Relaxed structures: GaAs0.5Sb0.5/AlAs on In0.48Ga0.52As(001)

Each layer is strained to the substrate's lattice, and an alloy is one quasirandom cell.

Bulk GaAs0.5Sb0.5, strained in its (001) plane (8 As, 16 Ga and 8 Sb atoms), relaxed in r2SCAN+rVV10:
32
Lattice="8.2873 0 0 0 8.2873 0 0 0 11.7827" pbc="T T T"
Ga 8.181 4.036 0.738
Ga 8.28 0.095 0.839
Ga 4.264 4.144 0.844
Ga 4.143 0.006 0.942
As 2.036 0.037 2.264
As 6.245 0.027 2.262
Sb 2.046 4.12 2.254
As 6.257 4.112 2.266
Ga 6.313 6.219 3.591
Ga 6.225 2.062 3.681
Ga 1.961 6.326 3.681
Ga 2.069 1.973 3.774
As 4.176 2.03 5.099
As 8.26 2.042 5.102
Sb 4.166 6.242 5.111
As 8.25 6.251 5.1
Ga 8.281 4.144 6.422
Ga 8.192 0.007 6.526
Ga 4.144 4.023 6.522
Ga 4.251 0.107 6.627
As 6.255 0.044 8.042
Sb 6.246 4.115 8.049
Sb 2.046 0.034 8.058
Sb 2.036 4.103 8.05
Ga 6.22 6.332 9.459
Ga 6.319 1.968 9.573
Ga 2.076 6.212 9.573
Ga 1.955 2.068 9.687
Sb 4.172 2.042 11.097
As 8.244 2.032 11.105
Sb 8.253 6.241 11.089
Sb 4.184 6.251 11.096

A superlattice of the two layers (24 Al, 38 As, 24 Ga and 10 Sb atoms), relaxed in r2SCAN:
96
Lattice="8.2873 0 0 0 8.2873 0 0 0 34.0896" pbc="T T T"
Ga 8.215 4.118 0.746
Ga 8.28 0.023 0.807
Ga 4.228 4.146 0.779
Ga 4.149 8.286 0.836
As 2.055 0.017 2.212
As 6.229 0.012 2.207
As 6.236 4.129 2.208
Sb 2.061 4.135 2.26
Ga 6.223 2.064 3.624
Ga 6.283 6.219 3.565
Ga 2.069 1.96 3.731
Ga 1.98 6.337 3.676
As 4.178 2.024 5.07
As 8.256 2.037 5.066
Sb 4.167 6.244 5.123
As 8.242 6.254 5.066
Ga 8.28 4.143 6.4
Ga 8.192 0.007 6.509
Ga 4.144 4.012 6.513
Ga 4.254 0.114 6.623
As 6.258 0.047 8.04
Sb 2.033 4.101 8.047
Sb 6.248 4.113 8.045
Sb 2.045 0.037 8.058
Ga 6.219 6.335 9.464
Ga 6.319 1.967 9.582
Ga 2.076 6.211 9.583
Ga 1.953 2.069 9.7
Sb 4.174 2.039 11.12
As 8.24 2.028 11.12
Sb 8.25 6.244 11.106
Sb 4.188 6.255 11.117
Ga 8.172 4.033 12.537
Ga 8.281 0.098 12.656
Ga 4.277 4.144 12.651
Ga 4.143 0.007 12.766
Sb 2.042 4.121 14.035
As 2.032 0.045 14.099
As 6.251 0.032 14.097
As 6.265 4.11 14.093
Ga 6.327 6.22 15.432
Ga 6.227 2.065 15.539
Ga 1.948 6.304 15.487
Ga 2.067 2.009 15.597
Sb 4.151 6.226 16.907
As 4.159 2.056 16.957
As 8.276 2.06 16.968
As 8.269 6.231 16.962
Al -0.001 4.138 18.33
Al 8.269 0.007 18.355
Al 4.162 0.087 18.425
Al 4.143 4.051 18.397
As 2.055 0.014 19.746
As 2.054 4.128 19.742
As 6.232 4.129 19.745
As 6.234 0.015 19.78
Al 2.051 2.071 21.139
Al 6.236 2.079 21.15
Al 2.071 6.214 21.109
Al 6.216 6.208 21.121
As 0.002 2.074 22.534
As 4.141 2.074 22.496
As 0.003 6.212 22.496
As 4.141 6.213 22.491
Al 4.142 4.144 23.875
Al 0.002 4.151 23.888
Al 0.001 8.279 23.885
Al 4.143 8.286 23.872
As 2.075 4.146 25.254
As 6.213 4.146 25.255
As 2.075 8.284 25.254
As 6.213 8.284 25.255
Al 2.073 2.073 26.627
Al 6.215 2.072 26.63
Al 2.074 6.213 26.63
Al 6.214 6.214 26.634
As 0.003 2.074 28.005
As 4.141 2.074 28.005
As 0.003 6.212 28.006
As 4.141 6.212 28.004
Al 0.008 0 29.376
Al 0.001 4.143 29.388
Al 4.143 4.146 29.384
Al 4.137 8.284 29.372
As 6.213 8.284 30.727
As 2.075 4.146 30.767
As 6.213 4.146 30.762
As 2.076 8.284 30.764
Al 2.082 2.071 32.135
Al 6.204 2.052 32.107
Al 6.218 6.234 32.121
Al 2.072 6.215 32.15
As 4.158 2.059 33.507
As 8.272 2.056 33.464
As 4.16 6.23 33.507
As 8.274 6.228 33.505
